Relaxed surfaces of Ag5Li7Sc4Sn4O20 (C2/m)

Miller indices refer to the conventional cell with roughly a = 5.4 Å, b = 15.7 Å, c = 11.2 Å, beta = 89.8°. A slab's termination, or an adsorbate's site, needn't be the most stable one. Unless it was free, the lattice is the bulk crystal's, which may come from another functional.

A (111) slab (15 Ag, 21 Li, 60 O, 12 Sc and 12 Sn atoms), relaxed in r2SCAN+rVV10 with the first 55 atoms held:
120
Lattice="8.2431 0 0 -1.8048 12.3178 0 0 0 29.6545" pbc="T T F"
O 1.655 9.828 11.851
O 7.676 2.837 11.966
Ag 2.392 5.182 12.068
O 5.342 7.483 12.085
Li 3.551 8.433 12.057
O 2.908 0.503 12.216
Sc 1.282 1.748 12.162
Li 2.948 11.554 12.524
O 4.793 10.288 12.832
Sc 6.418 9.043 12.886
Li 4.149 2.358 12.991
O 2.359 3.308 12.963
Ag 5.309 5.609 12.98
O 0.025 7.953 13.081
O 6.045 0.962 13.197
Li 5.811 11.974 13.419
O -0.535 10.627 13.671
Sn 1.22 9.486 13.831
O 5.325 3.743 13.89
Ag 0.035 6.044 13.909
Sc 7.028 2.59 13.959
O 2.953 8.384 13.992
O 0.653 1.469 14.162
Li 2.574 0.125 14.421
O 2.408 11.08 14.473
O 0.065 4.138 14.742
Sn 4.119 9.911 14.737
Ag 2.972 6.475 14.827
Sn 1.825 3.038 14.917
O 5.879 8.811 14.912
Li 5.174 0.506 15.234
O 3.536 1.869 15.182
O 5.29 11.48 15.493
O 2.99 4.565 15.663
Ag 5.908 6.905 15.746
Sc -1.085 10.359 15.696
Sn 4.724 3.463 15.824
O 0.619 9.206 15.764
O 6.478 2.322 15.984
Li 0.132 0.975 16.235
O -0.102 11.987 16.458
O 5.919 4.996 16.573
Ag 0.634 7.34 16.674
O 3.584 9.641 16.692
Li 1.794 10.591 16.664
O 1.151 2.661 16.822
Sc -0.475 3.906 16.769
Li 2.996 1.395 17.131
O 4.841 0.128 17.439
Sc 4.661 11.201 17.493
Li 2.392 4.516 17.598
O 0.602 5.466 17.569
Ag 3.552 7.767 17.587
O 6.511 10.112 17.688
O 4.288 3.121 17.804
O 7.212 5.326 7.538
Li 5.681 6.269 7.647
Li 5.458 9.581 8.088
O 6.587 8.024 8.197
O 1.926 5.944 8.316
Sc -0.004 6.735 8.289
Ag 7.229 3.538 8.504
O 6.241 11.032 8.755
O 1.286 8.537 9.126
Li -0.404 10.001 9.053
Sc 0.556 0.34 9.314
O 7.223 1.651 9.303
Ag 1.858 4.029 9.319
O 4.694 6.254 9.299
Sn 2.938 7.326 9.321
O 0.695 11.679 9.501
O 4.214 8.899 9.627
O 1.926 2.015 10.032
Li 2.253 10.346 9.988
Sn 5.918 7.736 10.125
Ag 4.734 4.344 10.219
O -0.558 6.637 10.286
Sn 3.56 0.814 10.358
Li 5.184 10.751 10.465
O 3.467 12.028 10.575
O 4.758 2.37 10.911
O -1.155 9.28 10.888
Sc 0.665 8.181 11.138
Sn 6.51 1.296 11.177
Ag -0.546 4.749 11.179
O 2.412 7.069 11.221
O 0.043 0.158 11.35
Li 0.004 11.177 11.765
Li 6.01 1.799 18.024
O 7.663 0.429 18.249
O 3.561 5.898 18.395
Ag 6.509 8.216 18.5
Sn -0.597 11.691 18.507
Sc 5.301 4.753 18.568
O 7.078 3.667 18.721
O 1.151 10.564 18.704
O 2.478 0.903 19.127
O 6.525 6.319 19.316
Sn 2.372 12.098 19.296
Ag 1.162 8.606 19.484
Sn 0.039 5.126 19.563
O 4.001 10.887 19.566
Li 3.929 2.636 19.751
O 1.801 4.074 19.846
O 5.233 1.222 20.148
Li 1.241 2.222 20.079
Sn 2.993 5.644 20.302
Ag 4.053 8.935 20.338
O -1.306 11.296 20.347
Sc 7.172 0.335 20.351
O 1.223 6.672 20.362
O 4.638 4.452 20.526
O -0.256 1.827 21.028
Li 6.796 3.181 21.121
Ag -1.276 9.425 21.163
Sc 5.94 6.294 21.322
O 3.995 7.045 21.294
O 7.488 4.956 21.419
Li 0.237 6.578 22.047
O 7.01 7.646 22.118

A (010) slab (10 Ag, 14 Li, 40 O, 8 Sc and 8 Sn atoms), relaxed in r2SCAN+rVV10:
80
Lattice="5.3822 0 0 -0.1462 11.1544 0 0 0 28.9045" pbc="T T F"
O 0.216 2.049 7.481
O 5.02 9.106 7.481
Ag 0 0 7.573
Sc 1.934 3.136 7.633
O 3.603 4.282 7.597
O 1.633 6.872 7.597
Sc 3.302 8.018 7.633
Li -0.073 5.577 7.783
O 0.916 4.307 8.842
O 4.32 6.847 8.842
Sn 4.6 3.122 8.949
Sn 0.636 8.033 8.949
O 2.841 2.05 8.998
Li 2.618 5.577 8.967
O 2.395 9.104 8.998
Ag 2.691 0 9.097
O 0.064 2.088 10.535
O 3.773 4.279 10.542
O 1.463 6.875 10.542
O 5.172 9.067 10.535
Ag 0 0 10.573
Li 1.903 2.935 10.599
Li 3.333 8.219 10.599
Li -0.073 5.577 10.726
Li 2.618 5.577 11.779
Ag 2.691 0 12.13
O 2.805 2.069 12.135
Sn 4.55 3.131 12.071
Sn 0.686 8.024 12.071
O 2.431 9.085 12.135
O 0.86 4.312 12.201
O 4.376 6.842 12.201
O 0.038 2.082 13.644
Sc 1.851 3.17 13.603
O 3.665 4.233 13.639
Li -0.073 5.577 13.562
O 1.571 6.921 13.639
Sc 3.385 7.985 13.603
O 5.198 9.073 13.644
Ag 0 0 13.666
Ag 2.691 0 15.238
O 2.729 2.082 15.261
Sc 4.542 3.17 15.302
O 0.973 4.233 15.265
Li 2.618 5.577 15.342
O 4.263 6.921 15.265
Sc 0.694 7.985 15.302
O 2.507 9.073 15.261
O 3.551 4.312 16.703
O 1.685 6.842 16.703
Ag 0 0 16.774
O 0.114 2.069 16.77
Sn 1.859 3.131 16.833
Sn 3.377 8.024 16.833
O 5.122 9.085 16.77
Li -0.073 5.577 17.126
Li 2.618 5.577 18.178
Ag 2.691 0 18.332
Li 4.594 2.935 18.305
Li 0.642 8.219 18.305
O 2.755 2.088 18.37
O 1.082 4.279 18.362
O 4.154 6.875 18.362
O 2.481 9.067 18.37
Ag 0 0 19.808
O 0.15 2.05 19.907
Li -0.073 5.577 19.937
O 5.086 9.104 19.907
Sn 1.909 3.122 19.955
Sn 3.327 8.033 19.955
O 3.607 4.307 20.063
O 1.629 6.847 20.063
Li 2.618 5.577 21.122
Ag 2.691 0 21.332
Sc 4.625 3.136 21.271
O 0.912 4.282 21.308
O 4.324 6.872 21.308
Sc 0.611 8.018 21.271
O 2.908 2.049 21.424
O 2.328 9.106 21.424

A (15-3) slab (25 Ag, 35 Li, 100 O, 20 Sc and 20 Sn atoms), relaxed in r2SCAN+rVV10 with the first 80 atoms held:
200
Lattice="13.8421 0 0 1.9118 15.4306 0 0 0 24.9231" pbc="T T F"
O 1.825 2.938 10.646
O 2.222 5.956 10.601
Li 11.983 8.1 10.617
O 2.601 9.12 10.632
O 2.98 12.116 10.616
Li 9.495 14.531 10.649
O 3.384 15.219 10.588
O 9.422 0.584 10.679
Sc 0.309 1.547 10.663
O 9.706 3.528 10.707
Sn 0.659 4.617 10.702
Li 11.547 4.972 10.684
O 10.128 6.645 10.657
Sc 8.932 8.388 10.72
Sn 1.396 10.767 10.737
Li 12.263 11.106 10.746
O 14.071 12.458 10.669
O 10.946 12.712 10.685
O 12.486 0.137 10.834
Li 11.067 1.81 10.807
Sn 8.112 2.165 10.789
O 12.908 3.254 10.784
O 6.947 3.844 10.845
Sc 8.463 5.235 10.828
O 13.192 6.198 10.812
Li 1.188 7.682 10.842
O 13.579 9.5 10.806
O 10.455 9.754 10.822
Sn 9.287 11.445 10.754
Sc 1.751 13.824 10.771
O 6.549 0.825 10.89
O 7.299 6.993 10.903
O 7.704 10.097 10.875
O 8.082 13.093 10.86
Li 12.542 14.113 10.874
Ag 3.517 2.719 11.83
Ag 3.891 5.799 11.84
Ag 4.65 11.967 11.848
Ag 5.044 15.062 11.833
Ag 4.265 8.878 11.851
O 13.92 1.501 12.806
Li 6.594 3.916 12.839
O 14.325 4.604 12.778
O 14.677 7.754 12.836
O 15.075 10.772 12.791
O 9.138 11.46 12.847
Li 10.994 12.916 12.807
O 15.454 13.935 12.821
Sn 12.337 0.153 12.927
Li 9.361 0.491 12.935
Sn 6.386 0.83 12.944
O 11.169 1.843 12.859
O 8.045 2.097 12.875
O 8.432 5.4 12.869
Sc 13.161 6.362 12.853
O 8.716 8.344 12.897
Sn 13.512 9.433 12.892
Li 10.557 9.788 12.874
Sc 7.942 13.204 12.91
O 5.18 2.478 13.049
Sc 12.692 3.209 12.961
O 11.496 4.953 13.024
Li 10.077 6.626 12.997
Sn 7.122 6.981 12.979
O 11.918 8.07 12.974
O 5.957 8.659 13.035
Sc 7.473 10.051 13.018
O 12.202 11.013 13.002
Li 14.041 12.498 13.032
O 12.59 14.316 12.996
O 9.465 14.57 13.012
Li 9.641 3.498 13.064
O 5.56 5.641 13.08
O 6.309 11.809 13.093
O 6.714 14.913 13.065
Ag 1.749 1.352 14.038
Ag 2.142 4.447 14.023
Ag 2.527 7.535 14.02
Ag 2.901 10.615 14.03
Ag 3.275 13.694 14.041
Ag 7.456 11.547 7.928
Ag 6.255 2.376 7.961
Ag 6.725 5.453 8.008
Ag 7.127 8.543 7.959
Ag 7.941 14.685 8.059
O 10.048 14.408 8.188
O 3.633 4.304 8.334
O 1.363 7.566 8.322
O 4.347 10.382 8.342
O 3.232 1.092 8.363
O 4.015 7.286 8.424
O 4.753 13.533 8.357
O 11.054 1.806 8.485
Li 12.999 3.481 8.508
O 11.456 4.899 8.54
O 8.825 5.283 8.542
O 12.294 11.178 8.478
O 0.332 1.298 8.598
Sc 10 3.48 8.65
O 0.75 4.74 8.635
Sn 2.487 5.905 8.587
Sn 10.427 6.662 8.635
O 11.945 7.93 8.605
O 9.16 8.263 8.577
Sc 2.842 8.99 8.642
O 1.624 10.761 8.639
Sc 3.294 12.08 8.6
Sn 11.138 12.752 8.639
O 2.086 13.835 8.568
Sn 3.633 15.244 8.573
Li 12.46 0.259 8.653
Sc 9.612 0.406 8.692
O 8.316 2.158 8.653
Li 2.389 2.834 8.7
Li 13.426 6.606 8.731
Li 13.247 9.488 8.675
Li 10.7 9.712 8.654
O 9.486 11.473 8.667
Li 13.905 12.433 8.674
O 12.659 14.141 8.675
Ag 4.741 0.963 9.773
Ag 5.129 4.096 9.779
Ag 5.54 7.176 9.796
Ag 5.883 10.235 9.767
Ag 6.303 13.312 9.764
O 12.243 0.145 14.983
O 6.252 0.832 15.002
Li 8.229 2.199 15.045
O 12.613 3.305 14.994
O 12.981 6.298 14.991
O 10.202 6.653 14.99
O 7.079 6.917 15.03
Li 5.638 8.752 15.045
O 13.366 9.415 14.959
O 7.417 10.213 15.008
O 13.722 12.561 15.032
O 7.732 13.146 15.045
O 9.353 0.421 15.138
O 9.719 3.667 15.078
O 6.562 3.993 15.14
Li 8.4 5.252 15.148
O 10.499 9.77 15.082
Sc 12.176 11.153 15.14
Li 9.117 11.414 15.128
O 10.927 12.885 15.116
Sn 12.568 14.25 15.149
Li 9.611 14.603 15.113
O 3.442 1.214 15.189
Sc 5.103 2.592 15.164
O 3.816 4.312 15.215
Sn 11.368 4.954 15.172
Sn 5.429 5.676 15.18
O 4.222 7.335 15.207
O 4.576 10.451 15.198
Sn 6.127 11.801 15.184
O 4.98 13.496 15.19
Sc 11.729 8.014 15.251
Li 8.741 8.166 15.259
Sc 6.515 14.868 15.256
Li 11.239 1.879 15.445
Ag 0.09 0.024 16.211
Ag 0.805 6.184 16.249
Ag 1.16 9.296 16.199
Ag 1.558 12.323 16.235
Ag 0.394 3.088 16.259
O 7.959 2.229 17.129
Sc 9.216 0.55 17.179
Sn 3.164 1.202 17.244
O 4.728 2.606 17.235
Sn 9.563 3.612 17.183
Li 6.804 3.899 17.208
O 11.138 4.925 17.155
O 5.172 5.675 17.219
Sc 3.938 7.452 17.227
O 11.453 8.168 17.198
O 8.664 8.497 17.219
Sn 10.218 9.748 17.169
Li 7.247 9.818 17.192
O 11.767 11.117 17.159
O 6.053 11.681 17.208
Sc 10.695 12.913 17.214
Li 4.382 13.586 17.18
O 12.289 14.235 17.16
O 6.502 15.18 17.236
Li 6.389 0.685 17.276
Sc 3.467 4.368 17.253
O 8.319 5.146 17.319
Li 10.185 6.655 17.338
Li 7.553 6.899 17.313
Sn 4.297 10.512 17.254
O 9.136 11.491 17.262
O 9.561 14.58 17.301
O 10.65 1.967 17.384
O 2.797 9.137 17.383
O 3.199 12.123 17.446
Li 7.768 12.865 17.393
O 3.629 15.319 17.428
O 2.072 2.892 17.471
O 2.468 6.059 17.465
O 5.446 8.877 17.491

A (13-1) slab (15 Ag, 21 Li, 60 O, 12 Sc and 12 Sn atoms), relaxed in r2SCAN+rVV10 with the first 47 atoms held:
120
Lattice="11.2199 0 0 3.7676 11.7321 0 0 0 26.1669" pbc="T T F"
O 7.282 7.446 11.004
Sn 8.974 6.278 11.147
O 10.691 5.079 11.276
Li 4.752 0.869 11.428
O 2.878 2.308 11.373
Li 1.318 3.646 11.391
O 10.286 11.624 11.61
Ag 7.242 9.415 11.686
O 4.198 7.206 11.763
Li 5.965 6.23 11.945
Li 9.398 3.453 11.982
O 7.838 4.791 12
O 11.245 2.02 12.097
Sn 1.743 0.821 12.226
O 12.482 6.983 12.437
Ag 4.234 9.18 12.407
O 7.201 11.384 12.369
Li 6.313 3.243 12.627
Sn 2.971 5.803 12.603
O 8.177 1.804 12.76
O 4.612 4.521 12.76
Sc 9.975 0.575 12.977
O 4.234 11.166 13.017
O 9.436 6.76 13.12
Ag 12.432 8.95 13.115
O 1.66 4.373 13.282
Sc 11.214 5.562 13.345
Li 3.422 2.97 13.463
Sc 6.849 0.378 13.582
O 5.183 1.568 13.644
Ag 9.399 8.723 13.812
O 12.395 10.912 13.806
Sc 8.088 5.365 13.95
O 6.377 6.507 13.91
O 2.231 1.42 14.166
O 9.886 4.136 14.167
Sn 3.872 0.137 14.324
Li 11.75 2.698 14.299
Ag 6.377 8.492 14.519
O 9.349 10.689 14.49
O 3.41 6.288 14.557
Sn 5.101 5.119 14.701
O 6.818 3.92 14.829
O 10.225 1.149 14.927
Li 8.665 2.487 14.944
Li 4.646 11.443 14.982
O 6.413 10.466 15.163
O 11.369 8.504 7.203
O 6.441 3.385 7.715
Sn 12.745 7.265 7.686
O 3.14 6.186 7.751
Li 4.963 4.587 7.925
O 8.136 8.307 8.063
Ag 11.107 10.362 8.194
Li 9.805 7.426 8.344
O 11.637 5.854 8.567
Sn 5.55 1.995 8.671
Li 2.139 4.552 8.737
Ag 8.083 10.267 8.69
O 3.808 3.266 8.799
O 7.125 0.627 8.859
O 4.147 0.587 9.032
Sn 6.919 7.119 9.02
O 5.21 8.251 8.975
Li 7.592 4.058 9.132
Li 10.475 4.434 9.181
O 8.526 5.752 9.216
O 12.038 2.955 9.292
Sc 2.553 1.876 9.417
O 5.568 5.671 9.388
O 13.287 7.965 9.554
Sc 3.925 6.847 9.663
Ag 5.141 10.146 9.657
Sc 10.762 1.678 10.098
O 9.053 2.725 10.062
O 1.239 0.382 10.237
Ag 13.253 9.911 10.287
O 10.267 7.687 10.396
Sc 11.977 6.569 10.451
O 2.551 5.334 10.624
Sn 7.719 1.292 10.696
O 5.998 2.444 10.658
Li 4.326 3.761 10.722
O 9.473 0.161 10.911
Ag 10.231 9.665 10.969
Ag 3.361 8.251 15.211
O 11.565 6.047 15.405
O 3.965 3.641 15.64
O 7.365 0.848 15.746
Li 5.491 2.219 15.691
Sn 12.85 11.379 15.773
Li 2.382 2.386 15.909
Li 2.099 5.194 15.878
O 3.316 10.216 15.892
Ag 11.58 8.038 16.01
Sn 10.405 4.535 16.106
O 8.717 5.805 16.131
O 11.956 3.323 16.192
O 4.33 0.609 16.309
Sc 9.754 10.997 16.441
Ag 8.582 7.864 16.647
O 5.646 5.634 16.669
O 11.55 10.031 16.689
Li 11.085 1.694 16.814
Sc 7.306 4.331 16.83
O 9.049 3.251 16.893
Sc 6.759 10.845 17.116
O 1.285 0.364 17.303
Ag 5.551 7.631 17.276
O 8.509 9.834 17.402
Sc 4.336 4.271 17.508
Li 8.27 1.7 17.551
O 9.58 0.223 17.695
O 2.857 5.451 17.715
O 6.07 3.183 17.759
Sn 3.81 10.608 17.851
O 5.524 9.545 18.037
Ag 2.747 7.432 18.169
Li 12.348 10.253 18.402
O 13.866 9.4 18.858
